Relaxed surfaces of ZnTe (P63mc)

Miller indices refer to the conventional cell with roughly a = 4.3 Å, c = 14.1 Å. A slab's termination, or an adsorbate's site, needn't be the most stable one. Unless it was free, the lattice is the bulk crystal's, which may come from another functional.

A (11-20) slab (16 Te and 16 Zn atoms), relaxed in r2SCAN+rVV10:
32
Lattice="7.4367 0 0 0 14.0851 0 0 0 20.7004" pbc="T T F"
Te 7.314 2.645 6.886
Te 0.123 9.687 6.886
Te 2.543 6.109 6.959
Te 4.894 13.151 6.959
Zn 7.092 0.209 7.661
Zn 2.059 3.701 7.723
Zn 0.345 7.251 7.661
Zn 5.378 10.744 7.723
Zn 6.239 3.431 9.138
Zn 1.198 10.473 9.138
Zn 3.667 6.94 9.162
Zn 3.77 13.982 9.162
Te 3.726 2.551 9.342
Te 6.175 6.087 9.316
Te 3.71 9.594 9.342
Te 1.261 13.13 9.316
Te 0.008 2.551 11.359
Te 2.457 6.087 11.384
Te 7.429 9.594 11.359
Te 4.98 13.13 11.384
Zn 7.385 6.94 11.539
Zn 0.052 13.982 11.539
Zn 2.521 3.431 11.562
Zn 4.916 10.473 11.562
Zn 3.374 0.209 13.039
Zn 5.777 3.701 12.977
Zn 4.063 7.251 13.039
Zn 1.66 10.744 12.977
Te 6.261 6.109 13.741
Te 1.176 13.151 13.741
Te 3.596 2.645 13.814
Te 3.841 9.687 13.814

A (11-20) slab with CO added as an adsorbate (1 C, 1 O, 16 Te and 16 Zn atoms), relaxed in r2SCAN+rVV10 with the first 16 atoms held:
34
Lattice="7.4367 0 0 0 14.0851 0 0 0 20.7004" pbc="T T F"
Te 7.314 2.645 5.636
Te 0.123 9.687 5.636
Te 2.543 6.109 5.709
Te 4.894 13.151 5.709
Zn 7.092 0.209 6.411
Zn 0.345 7.251 6.411
Zn 2.059 3.701 6.473
Zn 5.378 10.744 6.473
Zn 6.239 3.431 7.888
Zn 3.667 6.94 7.912
Zn 1.198 10.473 7.888
Zn 3.77 13.982 7.912
Te 3.726 2.551 8.092
Te 6.175 6.087 8.066
Te 3.71 9.594 8.092
Te 1.261 13.13 8.066
Te 0.006 2.552 10.114
Te 2.464 6.076 10.14
Te 7.429 9.59 10.108
Te 4.967 13.141 10.124
Zn 2.526 3.404 10.318
Zn 7.395 6.935 10.287
Zn 4.924 10.492 10.299
Zn 0.045 13.981 10.275
Zn 5.777 3.699 11.741
Zn 1.64 10.745 11.74
Zn 4.071 7.253 11.78
Zn 3.533 0.077 12.049
Te 6.265 6.113 12.492
Te 1.155 13.157 12.484
Te 3.599 2.629 12.565
Te 3.837 9.695 12.551
C 4.534 13.402 13.793
O 4.947 13.116 14.8
